Relaxed point defects in K3TmV2O8 (P-3m1)

Each is one defect in a periodic cell, named by the atoms that it adds and removes. Nearby atoms may have rearranged, and its site needn't be the most stable one. Unless it was free, the lattice is the bulk crystal's, which may come from another functional.

K in place of one Tm atom (K28O72Tm8V18, charge -2), relaxed in r2SCAN:
126
Lattice="8.8077 -5.0851 -7.4898 0 10.1703 -7.4898 8.8077 5.0851 7.4898" pbc="T T T"
K 8.798 5.093 -14.954
O 8.803 3.199 -12.96
O 7.158 6.02 -12.962
O 10.443 6.025 -12.979
K 8.81 5.082 -11.228
K 8.808 1.834 -9.942
K 5.989 6.716 -9.944
K 11.627 6.714 -9.945
O 7.167 4.149 -9.484
O 10.449 4.148 -9.484
O 8.806 6.979 -9.513
V 8.806 -1.667 -9.27
V 2.951 8.472 -9.276
V 14.663 8.473 -9.277
V 5.731 3.318 -9.172
V 11.884 3.316 -9.166
V 8.809 8.632 -9.172
O 8.804 -1.677 -7.614
O 2.949 8.441 -7.618
O 14.665 8.45 -7.62
O 5.459 3.139 -7.536
O 12.148 3.135 -7.529
K 8.81 5.092 -7.51
O 8.819 8.925 -7.528
O 8.801 1.633 -7.37
O 5.826 6.824 -7.365
O 11.788 6.825 -7.369
V 8.808 1.65 -5.714
V 5.846 6.787 -5.707
V 11.77 6.785 -5.711
O 4.332 0.883 -5.07
O 7.397 0.858 -5.075
O 10.224 0.86 -5.083
O 13.285 0.878 -5.076
O 2.917 3.317 -5.068
O 8.809 3.293 -5.115
O 14.698 3.314 -5.068
K 5.879 3.382 -5.053
O 4.457 5.954 -5.08
O 7.271 5.957 -5.124
O 10.348 5.952 -5.128
O 13.162 5.952 -5.088
O 11.745 8.394 -5.051
O 4.384 11.045 -5.052
O 7.395 11.061 -5.085
O 10.206 11.054 -5.081
O 13.212 11.056 -5.07
K 8.803 -1.836 -5.034
O 5.825 -1.742 -5.026
O 11.784 -1.746 -5.027
K 11.739 3.381 -5.049
O 1.419 5.926 -5.045
O 16.199 5.92 -5.048
O 5.87 8.396 -5.048
K 2.815 8.54 -5.04
K 8.808 8.477 -5.046
K 14.793 8.542 -5.043
Tm 8.81 5.079 -3.826
Tm 5.872 -0.007 -3.74
Tm 11.743 -0.008 -3.746
Tm 2.933 5.092 -3.74
Tm 14.684 5.092 -3.743
Tm 5.865 10.171 -3.742
Tm 11.748 10.173 -3.748
O 7.29 4.208 -2.519
O 10.328 4.208 -2.514
O 2.977 6.828 -2.452
O 14.64 6.829 -2.457
O 8.812 6.857 -2.544
O 4.347 -0.862 -2.399
O 13.267 -0.865 -2.405
O 7.387 -0.829 -2.428
O 10.227 -0.831 -2.437
K 2.927 1.702 -2.434
K 8.807 1.715 -2.424
K 14.686 1.701 -2.441
O 5.899 1.775 -2.419
O 11.72 1.774 -2.422
O 1.413 4.213 -2.407
O 4.483 4.207 -2.416
O 13.135 4.205 -2.421
O 16.2 4.213 -2.41
K 5.897 6.775 -2.422
K 11.722 6.778 -2.42
O 4.393 9.292 -2.423
O 7.404 9.285 -2.408
O 10.213 9.287 -2.41
O 13.225 9.292 -2.435
O 5.877 11.944 -2.435
K 8.807 11.873 -2.438
O 11.74 11.945 -2.44
V 5.909 3.407 -1.816
V 11.711 3.405 -1.816
V 8.81 8.444 -1.817
O 6.026 3.471 -0.163
O 11.604 3.467 -0.163
O 8.811 8.281 -0.168
K 5.902 0.031 -0.003
K 11.701 0.028 -0.008
O 3.351 1.943 0.05
O 14.287 1.946 0.045
K 3.021 5.087 -0.003
K 8.808 5.091 -0.012
K 14.6 5.088 -0.004
K 5.903 10.139 0.004
K 11.721 10.144 0.004
O 8.809 11.407 0.046
O 8.81 1.871 0.159
O 6.002 6.72 0.157
O 11.615 6.716 0.16
V 3.073 1.767 1.686
V 14.537 1.771 1.685
V 8.808 11.713 1.687
V 8.804 1.722 1.809
V 5.897 6.771 1.809
V 11.72 6.773 1.812
K 5.898 3.401 2.409
K 11.712 3.403 2.411
K 8.81 8.457 2.414
O 8.807 3.316 2.522
O 7.285 5.97 2.501
O 10.333 5.971 2.505
Tm 8.807 5.093 3.805
O 7.273 4.215 5.106
O 10.341 4.215 5.109
O 8.807 6.866 5.102
